Relaxed structures: P-3m1 Er2O2Se(01-11) on Fm-3m KF(100)

2 cells of Er2O2Se(01-11) on 4 of KF(100), with [2-1-10] along [011]; the film is strained by +0.0% and −1.0% in the plane and +0.4% along its normal. The learned potential PET-MAD placed the film on the substrate, for up to three pairs of terminations. DFT then relaxed up to 6 Å on each side of the interface, with the rest of the substrate held and the rest of the film rigid, and the same atoms of each slab alone.

The interface (28 Er, 28 F, 28 K, 28 O and 14 Se atoms), relaxed in r2SCAN+rVV10:
126
Lattice="3.7311 0 0 0 14.9244 0 0 0 51.2" pbc="T T F"
K 0 0 6.697
F 1.865 1.864 6.719
K 0 3.731 6.697
F 1.865 5.595 6.719
K 0 7.462 6.697
F 1.865 9.326 6.719
K 0 11.193 6.697
F 1.865 13.058 6.719
F 0.004 0.005 9.33
K 1.875 1.873 9.343
F 0.004 3.737 9.33
K 1.875 5.604 9.343
F 0.004 7.468 9.33
K 1.875 9.335 9.343
F 0.004 11.199 9.33
K 1.875 13.066 9.343
K 0 0 11.987
F 1.866 1.866 11.987
K 0 3.731 11.987
F 1.866 5.597 11.987
K 0 7.462 11.987
F 1.866 9.328 11.987
K 0 11.193 11.987
F 1.866 13.059 11.987
F 0 0 14.625
K 1.866 1.866 14.625
F 0 3.731 14.625
K 1.866 5.597 14.625
F 0 7.462 14.625
K 1.866 9.328 14.625
F 0 11.193 14.625
K 1.866 13.059 14.625
K 0 0 17.263
F 1.866 1.866 17.263
K 0 3.731 17.263
F 1.866 5.597 17.263
K 0 7.462 17.263
F 1.866 9.328 17.263
K 0 11.193 17.263
F 1.866 13.059 17.263
F 3.728 7.453 19.833
F 3.683 3.617 19.876
K 1.846 5.598 19.876
K 1.87 9.299 19.88
F 0.002 11.307 19.928
K 1.85 13.062 19.901
K 1.808 1.863 19.967
F 3.691 14.908 20.06
F 2.1 9.363 22.331
F 1.778 5.543 22.352
K 3.571 3.793 22.588
K 0.008 7.407 22.599
K 0.248 11.048 22.663
K 3.373 0.047 22.872
F 1.494 1.907 23.272
F 1.482 13.133 23.626
O 3.26 3.447 25.108
O 1.287 10.698 25.107
Er 1.396 2.402 25.644
Se 1.345 7.478 25.581
Se 3.236 0.117 25.832
Er 3.155 9.807 25.808
Er 1.343 12.768 25.884
Er 3.231 5.317 26.163
O 3.184 11.835 26.717
O 1.373 4.375 26.827
O 1.36 1.889 27.914
O 3.197 9.329 27.929
Er 3.222 0.896 28.641
Er 1.335 8.361 28.693
Se 3.213 6.148 28.835
Se 1.344 13.588 28.769
Er 1.356 3.856 28.944
Er 3.201 11.397 28.904
O 1.336 10.382 29.641
O 3.221 2.916 29.662
O 3.21 0.453 30.881
O 1.345 7.916 30.881
Er 3.21 6.914 31.638
Er 1.344 14.376 31.638
Se 1.345 4.717 31.738
Se 3.211 12.179 31.738
Er 3.213 2.517 31.837
Er 1.347 9.979 31.837
O 1.346 1.517 32.593
O 3.212 8.979 32.593
O 3.21 6.489 33.828
O 1.345 13.952 33.828
Er 1.344 5.488 34.585
Er 3.21 12.95 34.585
Se 3.211 3.291 34.685
Se 1.345 10.753 34.685
Er 1.347 1.091 34.784
Er 3.213 8.553 34.784
O 3.212 0.091 35.54
O 1.346 7.553 35.54
O 1.345 5.063 36.776
O 3.21 12.525 36.776
Er 3.21 4.062 37.532
Er 1.344 11.524 37.532
Se 1.345 1.864 37.633
Se 3.211 9.327 37.633
Er 1.347 7.127 37.731
Er 3.213 14.589 37.731
O 3.212 6.127 38.487
O 1.346 13.589 38.487
O 3.211 3.669 39.753
O 1.345 11.131 39.753
Er 1.345 2.674 40.487
Er 3.211 10.136 40.487
Se 3.21 0.436 40.607
Se 1.345 7.898 40.607
Er 3.211 5.691 40.779
Er 1.346 13.154 40.779
O 1.346 4.694 41.554
O 3.212 12.156 41.554
O 1.346 2.174 42.641
O 3.212 9.636 42.641
Er 3.209 1.217 43.402
Er 1.344 8.68 43.402
Er 1.345 4.165 43.763
Er 3.21 11.627 43.763
Se 3.211 6.495 43.898
Se 1.345 13.958 43.898
O 3.21 3.161 44.389
O 1.344 10.623 44.389

The strained slab of P-3m1 Er2O2Se(01-11) alone (28 Er, 28 O and 14 Se atoms), relaxed in r2SCAN+rVV10:
70
Lattice="3.7311 0 0 0 14.9244 0 0 0 33.6" pbc="T T F"
O 3.182 3.386 7.264
O 1.316 10.849 7.264
Se 3.182 0.065 7.716
Se 1.316 7.527 7.716
Er 1.316 2.417 7.853
Er 3.182 9.88 7.853
Er 3.182 5.335 8.205
Er 1.316 12.797 8.205
O 1.316 4.39 8.938
O 3.182 11.852 8.938
O 1.316 1.874 10.021
O 3.182 9.336 10.021
Er 3.182 0.886 10.752
Er 1.316 8.349 10.752
Se 3.182 6.134 10.933
Se 1.316 13.596 10.933
Er 1.317 3.881 11.055
Er 3.182 11.344 11.055
O 3.182 2.9 11.765
O 1.317 10.362 11.765
O 3.181 0.444 12.996
O 1.315 7.907 12.996
Er 3.181 6.905 13.753
Er 1.315 14.367 13.753
Se 1.316 4.708 13.853
Se 3.182 12.17 13.853
Er 3.183 2.508 13.952
Er 1.318 9.971 13.952
O 1.317 1.508 14.708
O 3.183 8.97 14.708
O 3.181 6.48 15.943
O 1.315 13.943 15.943
Er 1.315 5.479 16.7
Er 3.181 12.941 16.7
Se 3.182 3.282 16.8
Se 1.316 10.744 16.8
Er 1.318 1.082 16.899
Er 3.183 8.544 16.899
O 3.183 0.082 17.655
O 1.317 7.544 17.655
O 1.315 5.054 18.891
O 3.181 12.517 18.891
Er 3.181 4.053 19.648
Er 1.315 11.515 19.648
Se 1.316 1.856 19.748
Se 3.182 9.318 19.748
Er 1.318 7.118 19.847
Er 3.183 14.58 19.847
O 3.183 6.118 20.602
O 1.317 13.58 20.602
O 3.182 3.66 21.868
O 1.316 11.122 21.868
Er 1.316 2.665 22.602
Er 3.182 10.127 22.602
Se 3.181 0.427 22.723
Se 1.315 7.889 22.723
Er 3.182 5.683 22.895
Er 1.317 13.145 22.895
O 1.317 4.685 23.669
O 3.183 12.148 23.669
O 1.317 2.165 24.756
O 3.183 9.627 24.756
Er 3.18 1.208 25.517
Er 1.315 8.671 25.517
Er 1.315 4.156 25.878
Er 3.181 11.619 25.878
Se 3.182 6.487 26.013
Se 1.316 13.949 26.013
O 3.181 3.152 26.504
O 1.315 10.614 26.504
